Relaxed surfaces of Sr3Ga4O9 (P-1)

Miller indices refer to the conventional cell with roughly a = 6.8 Å, b = 8.0 Å, c = 9.7 Å, alpha = 85.1°, beta = 72.6°, gamma = 74.3°. A slab's termination, or an adsorbate's site, needn't be the most stable one. Unless it was free, the lattice is the bulk crystal's, which may come from another functional.

A (100) slab (16 Ga, 36 O and 12 Sr atoms), relaxed in r2SCAN+D3(BJ):
64
Lattice="8.0084 0 0 0.8121 9.6512 0 0 0 27.5754" pbc="T T F"
O 6.843 3.346 7.801
Sr 0.654 1.963 8.37
Sr 5.09 1.982 8.946
O 3.895 7.461 8.944
Ga 6.826 4.673 9.034
O 6.947 6.477 9.07
O 1.341 9.27 9.19
O 2.717 2.524 9.431
Ga 5.597 7.562 9.627
Sr 2.825 5.093 9.709
O 6.267 9.3 9.651
O 5.194 4.238 9.929
Ga 2.737 8.422 10.005
O 0.377 4.339 10.157
O 7.169 1.766 10.339
Ga 7.958 9.542 10.383
Ga 2.689 1.821 11.127
O 2.257 7.021 11.156
O 3.419 9.637 11.243
Ga 7.923 3.048 11.423
O 5.409 7.133 11.472
Ga 5.046 3.817 11.728
Sr 7.886 6.379 11.755
O 4.333 2.124 11.92
O 7.975 8.887 12.069
O 1.364 2.381 12.325
O 3.662 4.894 12.271
Ga 3.758 6.746 12.274
O 6.693 3.895 12.511
Sr 5.596 9.37 12.593
Sr 1.956 9.512 13.397
O 3.736 7.809 13.721
O 0.739 5.545 13.855
Sr 2.52 3.842 14.178
Sr 6.888 3.984 14.982
O 5.791 9.459 15.065
O 2.3 1.321 15.25
Ga 0.718 6.607 15.301
O 0.814 8.46 15.304
O 4.509 4.467 15.506
O 7.339 1.578 15.655
Sr 4.598 6.975 15.821
Ga 7.438 9.537 15.847
O 7.075 6.221 16.104
Ga 3.75 0.655 16.152
O 1.056 3.717 16.332
Ga 0.975 1.882 16.449
O 2.219 6.333 16.42
O 4.503 1.937 17.236
Ga 4.526 3.812 17.192
O 4.099 9.015 17.418
Ga 1.739 4.932 17.57
O 7.29 9.116 17.646
O 6.217 4.054 17.924
Ga 6.887 5.792 17.949
Sr 1.651 8.261 17.866
O 0.946 1.178 18.145
O 3.135 4.084 18.386
O 5.538 6.877 18.506
Ga 5.658 8.681 18.542
Sr 6.582 1.72 18.63
O 0.581 5.893 18.631
Sr 3.01 1.739 19.205
O 4.829 0.357 19.774

A (001) slab (16 Ga, 36 O and 12 Sr atoms), relaxed in r2SCAN+D3(BJ):
64
Lattice="6.7213 0 0 2.1827 7.7052 0 0 0 32.3939" pbc="T T F"
O 5.747 2.839 7.79
O 7.554 7.558 7.946
Ga 4.631 1.475 7.999
O 4.706 6.177 7.977
Sr 3.097 4.489 8.593
Sr 1.115 0.33 8.718
O 3.069 1.915 8.717
Ga 6.345 6.349 8.691
O 7.41 4.881 9.158
Ga 6.272 3.49 9.44
O 6.923 1.995 10.289
O 4.769 4.038 10.415
O 2.986 6.299 10.476
O 5.968 6.991 10.457
Ga 4.622 5.825 11.058
Sr 3.869 1.702 11.265
Sr 7.825 6.062 11.895
Ga 7.181 1.918 12.102
O 5.759 0.804 12.63
O 2.06 1.399 12.753
O 7.05 3.681 12.758
O 5.008 5.772 12.852
Ga 5.583 4.271 13.724
O 4.385 2.909 13.963
Ga 5.289 1.341 14.35
O 1.981 5.854 14.304
Sr 4.002 7.307 14.463
Sr 2.056 3.347 14.562
O 6.933 1.565 15.145
O 4.241 0.153 15.268
O 6.04 4.915 15.392
Ga 7.352 6.231 15.441
Ga 0.59 1.531 16.953
O 1.902 2.846 17.002
O 3.701 7.609 17.126
O 7.731 6.197 17.249
Sr 5.886 4.415 17.832
Sr 3.94 0.454 17.931
Ga 2.653 6.421 18.044
O 5.961 1.907 18.089
O 3.557 4.853 18.431
Ga 2.359 3.49 18.67
O 2.934 1.99 19.542
O 7.613 4.081 19.636
O 5.882 6.363 19.641
O 2.183 6.958 19.764
Ga 7.483 5.844 20.292
Sr 6.838 1.699 20.499
Sr 4.073 6.06 21.129
Ga 3.32 1.936 21.336
O 1.974 0.771 21.937
O 4.956 1.463 21.918
O 3.173 3.724 21.979
O 7.741 5.767 22.105
Ga 1.67 4.271 22.954
O 7.253 2.881 23.236
Ga 1.598 1.413 23.703
O 4.873 5.846 23.677
Sr 6.827 7.432 23.676
Sr 4.845 3.273 23.801
O 0.388 0.204 24.448
O 3.236 1.584 24.417
Ga 3.311 6.286 24.395
O 2.195 4.923 24.604

A (101) slab (16 Ga, 36 O and 12 Sr atoms), relaxed in r2SCAN+D3(BJ) with the first 26 atoms held:
64
Lattice="8.0084 0 0 -1.0198 9.9615 0 0 0 27.8102" pbc="T T F"
Sr 5.609 4.26 11.733
Ga 3.47 6.82 11.76
Ga 0.667 0.343 12.06
Sr 1.956 3.874 12.423
O 5.994 9.464 12.388
Sr 4.516 0.329 12.552
O 5.082 6.535 12.636
Ga 0.727 7.599 12.763
O 1.123 9.415 12.824
O 0.692 1.888 13.045
O 2.154 6.492 13.063
Ga 5.838 7.983 13.494
O 5.817 2.842 13.703
O -0.529 7.463 14.107
Ga 7.458 2.322 14.316
O 3.134 3.812 14.748
O 4.596 8.417 14.765
O 4.165 0.889 14.986
Ga 4.561 2.705 15.047
O 0.206 3.769 15.174
Sr 1.792 0.015 15.258
O 7.302 0.841 15.422
Sr 3.332 6.431 15.388
Ga 5.64 0.001 15.75
Ga 1.818 3.485 16.05
Sr -0.321 6.045 16.077
O 3.805 5.527 7.711
Ga 5.165 5.136 8.75
O 1.196 6.278 8.844
Ga 2.541 5.077 8.966
O 2.362 3.225 9.076
O 4.378 0.635 9.312
Sr 0.033 2.636 9.346
O 5.537 3.44 9.297
O 6.261 6.421 9.32
Sr 1.632 8.942 9.516
Ga 3.936 2.331 9.722
Sr 5.628 8.752 10.032
Ga -0.102 6.047 10.102
O 0.596 0.487 10.22
O 3.508 5.351 10.61
O -0.028 4.434 10.959
O 3.424 8.403 10.974
O 0.014 7.592 11.082
O 3.828 2.487 11.565
O 1.46 7.818 16.245
O 5.274 2.713 16.728
O 1.863 1.901 16.836
O 5.316 5.87 16.851
O 1.78 4.954 17.201
O 4.692 9.818 17.59
Ga 5.39 4.258 17.708
Sr 7.669 1.553 17.778
Ga 1.351 7.973 18.088
Sr 3.656 1.363 18.295
O 7.035 3.883 18.491
O -0.249 6.864 18.513
Sr 5.254 7.669 18.465
O 0.91 9.67 18.498
O 2.926 7.08 18.734
Ga 2.747 5.228 18.844
O 4.092 4.026 18.966
Ga 0.123 5.168 19.06
O 1.483 4.778 20.099

A (100) slab (24 Ga, 54 O and 18 Sr atoms), relaxed in r2SCAN+D3(BJ) with the first 36 atoms held:
96
Lattice="8.0084 0 0 0.8121 9.6512 0 0 0 33.7716" pbc="T T F"
Sr 1.956 9.579 13.422
O 3.754 7.849 13.679
O 0.722 5.505 13.896
Sr 2.52 3.775 14.153
Sr 6.875 3.901 14.933
O 8.701 8.411 15.145
O 5.817 9.568 15.067
O 2.322 1.326 15.281
Ga 0.667 6.589 15.335
O 7.402 1.558 15.642
O 4.483 4.348 15.593
Sr 4.516 6.884 15.729
Ga 7.458 9.542 15.87
O 7.014 6.135 16.114
Ga 3.749 0.646 16.204
O 1.074 3.716 16.335
Ga 1.006 1.88 16.504
O 2.142 6.368 16.486
Ga 4.49 3.674 17.267
O 4.165 8.837 17.286
O 4.421 1.838 17.436
Ga 1.747 4.908 17.567
O 7.302 9.071 17.657
Ga 6.858 5.663 17.901
Sr 1.792 8.321 18.043
O 6.102 3.996 18.13
O 1.013 1.206 18.178
Ga 5.64 8.616 18.437
O 3.174 4.228 18.491
O 5.616 6.794 18.627
O 0.49 5.638 18.705
Sr 6.629 1.653 18.839
Sr 2.976 1.779 19.618
O 4.774 0.049 19.875
O 2.553 7.356 20.092
Sr 4.352 5.626 20.35
O 6.846 3.381 7.787
Sr 0.657 1.99 8.344
Sr 5.094 2.012 8.915
O 3.906 7.481 8.934
Ga 6.829 4.706 9.024
O 6.956 6.507 9.041
O 1.359 9.302 9.165
O 2.719 2.547 9.413
Ga 5.614 7.593 9.61
O 6.278 9.332 9.61
Sr 2.825 5.121 9.68
O 5.191 4.265 9.917
Ga 2.745 8.447 9.991
O 0.38 4.374 10.148
O 7.168 1.796 10.305
Ga 7.966 9.568 10.352
Ga 2.692 1.83 11.104
O 2.271 7.03 11.13
O 2.621 0 11.233
Ga 7.923 3.07 11.394
O 5.437 7.161 11.454
Ga 5.042 3.843 11.713
Sr 7.917 6.41 11.789
O 4.316 2.157 11.93
O 7.997 8.921 12.034
Ga 3.779 6.781 12.238
O 1.359 2.393 12.299
O 3.688 4.928 12.31
O 6.692 3.899 12.491
Sr 5.622 9.401 12.612
Sr 0.686 5.804 21.16
O 6.812 1.655 21.28
O 1.807 0.626 21.462
O 4.137 3.161 21.473
Ga 2.528 8.425 21.533
O 6.319 6.284 21.737
O 1.18 3.397 21.842
Sr 6.399 8.795 21.982
Ga 0.454 1.712 22.058
O 0.871 8.045 22.317
Ga 5.581 2.484 22.378
O 2.874 5.554 22.538
O 4.036 8.176 22.642
Ga 2.804 3.724 22.667
Ga 6.35 5.637 23.419
O 6.336 3.758 23.467
O 5.115 1.18 23.623
Ga 3.563 6.758 23.781
O 0.305 1.289 23.854
Sr 2.671 0.433 24.092
O 8.038 5.873 24.162
Ga 0.694 7.612 24.162
O 2.776 3.007 24.358
O 4.948 5.903 24.606
Ga 6.675 0.848 24.748
O 7.36 8.698 24.731
O 2.402 7.724 24.837
Sr 0.402 3.542 24.857
Sr 4.839 3.564 25.428
O 6.658 2.173 25.985
